Relaxed structures: BiCa on amorphous Al2O3

The learned potential PET-MAD made the oxide and the electrode by melting and quenching. DFT then relaxed the atoms toward forces of 0.1 eV/Å.

A periodic stack of oxide and electrode (Al58Bi16Ca15O87), relaxed in r2SCAN:
176
Lattice="10.5 0 0 0 10.5 0 0 0 26.4725" pbc="T T T"
O 6.306 3.58 0.29
Al 2.904 6.121 0.256
Al 0.428 0.724 0.4
O 9.06 4.729 0.405
O 6.32 6.058 0.537
O 4.124 1.553 0.637
Al 5.903 1.893 0.553
O 3.597 4.378 0.589
O 1.793 10.078 0.815
Al 3.631 10.319 0.802
Al 2.926 2.82 0.947
O 1.183 6.187 1.014
Al 7.391 4.773 1.146
Al 1.186 8.14 1.066
Al 5.726 7.712 1.159
O 9.849 8.383 1.214
O 4.067 6.904 1.538
Al 10.206 5.467 1.57
O 5.024 9.575 1.625
O 10.216 1.379 1.876
O 6.36 1.502 2.201
O 8.949 6.354 2.453
O 2.373 2.618 2.636
O 6.691 7.85 2.628
O 8.166 9.928 2.562
O 1.986 8.088 2.702
Al 8.55 8.147 2.748
Al 6.374 10.237 2.696
Al 0.599 2.605 2.824
O 7.491 4.247 2.822
O 0.256 4.324 2.783
Al 3.318 6.817 3.168
Al 9.303 0.638 3.348
Al 6.715 2.791 3.53
O 2.726 5.23 3.749
Al 8.175 5.638 3.945
O 4.99 3.126 4.019
O 7.984 1.621 4.129
Al 3.158 3.376 4.144
Al 1.131 8.628 4.123
O 0.023 1.794 4.239
O 10.218 9.705 4.209
O 5.975 9.735 4.327
Al 0.831 5.16 4.376
Al 6.186 7.825 4.43
O 4.284 7.591 4.5
O 8.345 7.621 4.497
O 6.499 6 4.655
O 0.878 6.974 4.782
O 9.525 5.052 4.972
O 1.55 3.697 5.243
O 2.156 9.429 5.307
O 3.446 1.919 5.479
O 7.051 3.463 5.535
Al 0.474 2.375 5.816
Al 5.114 2.657 5.83
Al 7.957 1.899 5.924
Al 3.448 8.338 5.91
Al 10.141 10.034 6.026
Al 6.417 5.027 6.116
Al 5.936 10.042 6.09
O 6.201 1.282 6.302
Al 8.246 7.627 6.289
O 6.632 8.375 6.277
Al 2.783 0.51 6.407
O 8.728 0.391 6.504
O 0.897 0.768 6.536
O 9.474 2.914 6.631
O 4.871 4.297 6.575
Al 0.818 7.124 6.603
O 4.235 9.777 6.615
O 9.938 8.331 6.691
Al 9.388 4.751 6.826
O 7.9 5.905 6.907
O 2.541 7.258 6.922
O 0.427 5.547 7.167
Ca 2.828 4.952 7.449
Ca 9.805 1.338 8.766
Bi 2.883 1.954 8.928
Bi 7.481 9.812 9.727
Bi 9.194 4.186 9.935
Bi 6.212 3.13 9.983
Ca 4.289 9.717 10.007
Bi 4.274 5.822 10.136
Ca 7.241 6.656 10.067
Ca 1.727 4.127 11.104
Bi 1.712 8.041 11.056
Bi 1.263 0.659 11.538
Ca 9.399 8.897 12.431
Bi 6.298 9.519 12.612
Bi 6.226 2.36 12.913
Bi 7.193 5.902 13.231
Ca 4.136 6.703 13.216
Ca 9.365 2.938 13.253
Ca 3.319 1.41 13.954
Bi 1.679 4.435 14.258
Bi 1.326 7.835 14.349
Bi 0.358 0.318 14.773
Ca 7.361 0.247 15.398
Ca 9.456 5.921 15.588
Ca 5.896 3.995 15.775
Bi 6.356 7.301 15.895
Bi 8.755 3.078 16.806
Ca 3.559 8.809 16.804
Bi 4.519 1.264 16.97
Ca 1.458 2.675 17.021
Ca 7.027 1.561 18.958
O 3.551 8.474 19.137
O 0.814 2.359 19.152
O 6.543 6.898 19.611
O 8.866 0.079 19.693
Al 10.339 1.028 19.671
O 0.722 9.893 19.746
O 1.677 5.025 19.831
Al 4.922 7.692 19.984
O 6.149 3.433 20.127
O 9.612 7.306 20.191
Al 2.237 9.1 20.152
Al 6.071 5.178 20.283
O 4.424 5.896 20.326
Al 0.559 6.262 20.422
Al 0.734 3.449 20.573
Al 9.624 9.194 20.576
Al 7.88 7.108 20.759
Al 3.162 4.771 20.976
O 1.734 7.541 20.954
O 9.934 2.092 21.235
O 5.327 8.995 21.169
O 6.918 1.031 21.257
O 2.303 3.201 21.367
O 8.036 8.694 21.485
O 10.455 4.947 21.565
O 2.639 10.074 21.622
Al 5.808 2.501 21.664
O 7.195 5.7 21.679
Al 8.402 1.769 22.098
O 4.569 3.818 22.149
Al 6.961 9.921 22.148
O 10.411 9.528 22.226
O 4.514 1.251 22.307
Al 4.317 9.842 22.372
Al 3.245 2.438 22.639
O 7.3 3.072 22.634
O 2.951 5.64 22.578
Al 2.303 7.227 22.599
Al 1.31 0.018 22.74
Al 7.24 4.74 23.191
O 8.248 0.454 23.313
Al 10.436 5.372 23.261
O 3.422 8.372 23.337
O 1.702 1.594 23.388
O 0.681 6.988 23.361
O 5.819 9.72 23.519
Al 4.109 4.848 23.716
Al 10.362 8.547 23.744
O 8.79 5.141 23.957
O 3.228 3.348 24.238
O 5.858 4.816 24.295
O 1.275 9.572 24.293
O 0.566 4.268 24.545
Al 1.605 2.828 24.688
O 9.12 8.146 24.801
Al 2.786 8.856 24.912
Al 8.32 0.989 25.003
O 9.086 2.485 25.074
O 3.899 5.902 25.226
Al 9.409 4.107 25.277
Al 5.888 9.778 25.27
O 4.12 9.764 25.628
O 6.645 0.861 25.744
O 9.433 0.038 26.061
Al 5.24 4.939 26.063
O 2.265 7.775 26.141
Al 8.747 8.856 26.306
O 1.487 2.212 26.372
O 6.867 8.7 26.36

A periodic stack of oxide and electrode (Al58Bi16Ca15O87), relaxed in r2SCAN:
176
Lattice="10.5 0 0 0 10.5 0 0 0 25.6872" pbc="T T T"
O 4.865 2.417 0.008
O 10.424 7.376 0.044
O 6.154 10.27 0.127
O 7.023 4.144 0.226
O 4.208 5.341 0.225
Al 6.039 8.58 0.373
O 0.65 1.608 0.481
Al 0.932 3.374 0.498
Al 5.36 4.043 0.578
O 7.714 8.024 0.783
Al 5.918 1.222 0.954
Al 2.624 5.311 1.041
O 0.661 9.573 1.109
Al 8.178 3.454 1.282
O 9.93 3.916 1.299
O 4.659 8.174 1.32
O 2.443 3.59 1.531
O 7.613 1.744 1.566
Al 0.479 7.882 1.804
Al 0.976 0.59 1.94
O 1.826 6.638 1.879
O 4.94 1.324 2.437
O 5.126 3.956 2.368
O 9.492 6.869 2.435
O 2.513 0.993 2.634
Al 3.604 2.688 2.602
Al 7.876 7.658 2.631
Al 9.741 5.121 2.702
Al 8.293 0.66 2.826
O 8.062 4.457 2.78
O 6.334 6.688 2.77
Al 4.758 7.586 2.929
O 10.08 0.771 2.986
O 7.763 9.453 3.049
Al 6.389 4.946 3.211
Al 3.949 0.191 3.359
O 0.775 4.993 3.613
O 3.708 6.351 3.671
Al 1.866 6.554 3.737
O 0.94 8.132 3.705
O 4.461 9.092 3.894
O 3.002 3.262 4.22
O 8.119 1.268 4.464
Al 1.345 3.705 4.736
O 7.888 7.497 4.708
Al 10.046 0.91 4.813
O 3.92 0.942 4.929
O 6.553 4.94 4.921
Al 7.811 9.238 4.881
O 0.003 2.591 5.062
Al 0.444 8.853 5.31
O 9.422 9.762 5.253
O 1.187 0.014 5.446
Al 3.857 6.174 5.53
O 2.088 6.427 5.533
Al 4.013 2.669 5.648
Al 7.78 6.034 5.715
Al 4.889 9.128 5.744
O 6.46 10.087 5.664
O 9.412 5.303 5.751
O 4.979 7.41 5.917
Al 7.161 1.424 5.965
O 5.785 2.566 5.967
Al 2.71 0.501 6.18
O 4.205 4.556 6.272
O 1.13 4.292 6.382
Al 9.764 3.617 6.506
Al 5.987 4.283 6.55
Al 0.526 6.037 6.552
O 0.234 7.798 6.686
O 8.396 2.464 6.811
O 2.875 2.091 6.894
O 3.649 9.708 6.878
O 7.028 5.523 7.231
Ca 2.549 3.902 8.19
Bi 7.408 9.606 8.566
Ca 10.252 8.209 8.937
Ca 8.413 2.12 9.088
Ca 4.15 9.843 9.079
Bi 10.201 4.907 9.175
Ca 6.869 6.204 9.307
Bi 5.308 2.947 9.534
Bi 4.06 6.878 10.526
Bi 1.412 10.216 11.322
Bi 8.206 9.967 11.521
Bi 7.209 3.431 11.886
Bi 8.495 6.74 11.873
Ca 3.478 2.297 12.117
Ca 1.368 6.835 12.121
Bi 5.061 9.644 12.07
Ca 9.969 1.934 12.764
Ca 5.425 5.991 13.308
Bi 1.4 4.157 13.991
Ca 8.462 8.263 14.448
Ca 6.501 1.59 14.601
Ca 1.96 10.187 14.644
Bi 5.204 8.964 15.021
Bi 2.731 6.991 15.053
Bi 3.491 2.495 15.463
Bi 9.356 0.484 15.618
Bi 7.237 4.734 15.95
Ca 10.366 3.268 16.727
Bi 9.65 6.459 16.837
Ca 4.367 5.368 17.263
Ca 7.541 9.064 17.574
Al 7.553 3.934 18.519
O 3.994 7.58 18.531
O 9.054 3.065 18.624
O 5.754 10.139 18.605
O 2.43 5.068 18.709
O 1.01 2.367 19.182
O 6.271 2.695 19.159
Al 2.635 6.72 19.182
Al 4.388 9.17 19.166
O 2.768 10.11 19.213
O 1.102 7.568 19.251
Al 6.49 0.958 19.498
Al 8.949 6.668 19.476
O 0.013 10.495 19.538
Al 9.779 1.856 19.644
O 3.408 2.531 19.613
Al 1.245 9.251 19.588
O 8.203 0.748 19.738
Al 2.036 3.737 19.702
O 7.715 5.367 19.742
O 8.392 8.363 19.674
Al 2.264 1.205 19.804
O 5.048 4.974 19.955
Al 4.881 3.263 20.126
Al 9.024 9.817 20.333
O 4.733 8.862 20.881
Al 6.454 5.244 20.968
O 9.87 6.454 21.048
O 2.759 6.76 20.995
O 5.787 0.902 21.105
Al 1.03 7.168 21.341
O 1.124 8.921 21.339
O 9.923 2.464 21.378
O 1.779 0.991 21.513
O 1.879 3.88 21.511
O 7.04 3.702 21.794
Al 4.211 7.357 21.84
O 4.632 3.245 21.933
O 6.044 6.706 21.938
O 9.364 10.044 22.042
Al 5.171 10.022 22.249
Al 6.01 2.149 22.416
Al 1.069 2.413 22.399
Al 8.612 3.092 22.411
Al 0.661 10.271 22.4
Al 3.281 4.13 22.646
Al 9.567 6.025 22.771
O 6.811 9.402 22.899
O 7.678 1.682 23.132
O 3.86 5.769 23.139
O 0.731 6.593 23.073
O 4.014 8.732 23.137
O 9.363 4.4 23.249
Al 6.822 7.65 23.204
O 4.918 0.989 23.336
Al 8.212 10.491 23.323
O 0.3 1.242 23.557
O 8.486 7.232 23.664
O 2.62 2.85 23.752
O 1.133 9.406 23.916
Al 2.812 9.158 24.391
Al 3.737 1.6 24.484
O 5.801 7.433 24.644
Al 1.158 6.62 24.749
Al 4.242 6.595 24.66
O 9.125 9.903 24.772
Al 0.382 0.149 25.036
O 2.712 7.452 25.009
O 2.973 0.205 25.153
Al 8.953 8.155 25.207
O 1.424 4.979 25.416

A periodic stack of oxide and electrode (Al58Bi16Ca15O87), relaxed in r2SCAN:
176
Lattice="10.5 0 0 0 10.5 0 0 0 27.2924" pbc="T T T"
O 7.679 9.825 0.036
O 4.314 2.922 0.059
Al 3.474 1.356 0.198
O 5.413 7.622 0.352
Al 9.148 5.461 0.469
O 4.72 10.46 0.549
Al 2.022 5.699 0.645
Al 9.577 9.776 0.63
Al 5.87 3.341 0.742
O 8.556 3.73 0.723
Al 3.965 8.73 0.718
O 0.972 9.76 0.715
Al 6.428 0.137 0.948
O 9.599 0.987 1.01
O 6.808 1.873 1.042
O 0.301 5.345 1.05
O 7.979 6.531 1.04
O 2.576 7.281 1.215
Al 0.984 1.025 1.456
Al 6.342 6.515 1.468
O 5.49 4.899 1.667
Al 8.585 2.224 1.769
O 2.874 1.432 2.02
O 2.404 4.691 2.149
O 9.337 8.806 2.07
O 0.275 2.597 2.47
O 3.822 9.031 2.529
Al 0.648 4.333 2.558
O 6.626 9.827 2.579
Al 4.043 4.877 2.778
Al 2.763 7.661 2.916
Al 7.856 8.553 2.995
O 6.635 7.247 3.098
O 0.65 0.188 3.226
O 7.984 2.034 3.383
O 4.021 6.51 3.441
Al 10.492 9.074 3.409
Al 3.541 2.037 3.545
Al 5.077 9.781 3.527
O 4.413 3.592 3.892
O 10.235 4.748 3.935
O 1.31 7.943 3.875
O 4.981 0.998 3.956
Al 0.524 1.736 4.063
Al 5.423 7.054 4.39
O 8.995 8.656 4.409
Al 6.728 1.561 4.476
O 2.094 2.501 4.535
O 5.166 8.696 4.902
O 5.814 5.62 5.274
O 2.109 5.685 5.331
O 7.276 0.251 5.533
O 10.18 1.392 5.533
Al 9.91 4.907 5.626
Al 1.296 7.175 5.613
O 6.442 2.778 5.71
Al 2.176 3.995 5.71
Al 5.151 3.983 5.683
O 10.1 6.663 5.97
Al 8.967 8.012 6.066
Al 8.803 0.573 6.262
O 0.553 3.744 6.424
O 8.362 4.6 6.43
O 3.665 3.721 6.54
Al 7.001 5.752 6.634
O 7.406 7.44 6.566
O 1.408 8.532 6.66
O 9.333 9.52 6.94
Ca 5.989 9.331 6.968
Al 0.16 2.2 7.232
Al 7.369 3.18 7.291
O 8.8 1.956 7.494
O 6.112 4.51 7.502
O 0.935 0.715 7.823
Al 0.473 9.495 7.757
Ca 4.171 4.316 8.675
Bi 3.926 7.605 8.8
Bi 5.703 1.424 9.19
Ca 2.349 0.661 9.637
Ca 8.836 1.462 9.887
Bi 1.166 3.629 9.866
Bi 8.802 4.688 10.228
Bi 10.158 8.996 10.401
Ca 1.766 6.652 10.949
Ca 5.549 9.364 11.048
Bi 5.27 6.135 11.197
Ca 5.901 3.106 12.094
Bi 2.793 10.293 12.721
Ca 8.27 6.513 12.829
Bi 8.946 3.106 12.924
Ca 1.557 3.022 13.197
Ca 9.994 10.46 13.187
Ca 4.462 7.273 14.143
Bi 6.982 9.502 14.113
Bi 1.357 6.15 14.301
Bi 4.444 1.625 14.683
Bi 6.259 4.804 15.149
Bi 9.598 8.101 15.369
Ca 7.459 1.712 15.732
Ca 1.919 9.726 15.664
Bi 3.207 4.285 15.934
Bi 0.194 1.896 16.125
Ca 9.444 5.057 16.426
Bi 5.213 9.646 16.55
O 9.359 5.618 18.67
Ca 0.467 0.702 19.159
Al 9.836 6.982 19.746
Al 9.831 4.382 19.86
O 0.363 8.419 19.87
O 10.428 2.749 19.985
O 3.84 3.911 20.074
O 8.949 0.52 20.498
O 2.279 1.106 20.555
O 0.391 5.623 20.577
O 8.468 7.779 20.659
O 6.295 5.94 20.824
Al 2.901 2.743 20.906
O 8.425 3.852 20.954
Al 4.765 5.026 20.998
Al 9.162 2.159 21.087
Al 8.82 9.471 21.297
Al 1.059 8.533 21.461
O 2.737 9.059 21.501
O 3.5 6.186 21.563
Al 1.799 5.569 21.668
Al 6.985 7.43 21.747
Al 3.242 0.274 21.825
Al 7.231 4.785 21.852
O 1.993 3.82 22.073
O 3.911 1.934 22.175
O 5.739 3.923 22.245
O 5.407 8.078 22.318
O 10.344 9.508 22.327
Al 3.686 7.783 22.412
O 7.456 9.256 22.399
O 1.227 7.081 22.471
O 9.306 2.067 22.866
O 7.657 6.134 22.944
Al 5.197 2.525 23.224
O 4.189 10.201 23.228
Al 5.913 9.64 23.258
O 6.419 1.22 23.571
Al 2.476 3.69 23.8
O 10.056 5.014 23.846
Al 8.114 1.323 24.041
Al 10.041 3.259 24.044
O 2.219 5.402 24.083
Al 0.692 6.439 24.12
O 3.276 7.94 24.124
Al 10.143 9.345 24.081
O 9.788 7.591 24.165
O 1.19 2.603 24.474
O 4.122 3.395 24.453
Al 8.578 6.294 24.478
O 8.651 10.217 24.61
Al 3.77 9.588 24.939
O 5.567 9.114 25.039
O 1.029 10.025 25.01
O 8.733 2.601 25.175
O 4.827 6.09 25.343
Al 3.035 6.539 25.279
O 7.469 7.453 25.41
Al 1.661 1.166 25.496
O 3.372 0.744 25.623
O 1.321 7.069 25.768
Al 5.765 7.486 25.815
Al 8.165 9 25.872
Al 4.508 4.307 25.992
O 8.813 5.285 26.006
Al 8.013 3.738 26.279
O 6.302 4.024 26.428
O 9.807 8.745 26.488
Al 1.203 8.768 26.491
O 3.098 8.772 26.468
O 3 5.171 26.609
O 1.647 1.676 27.173
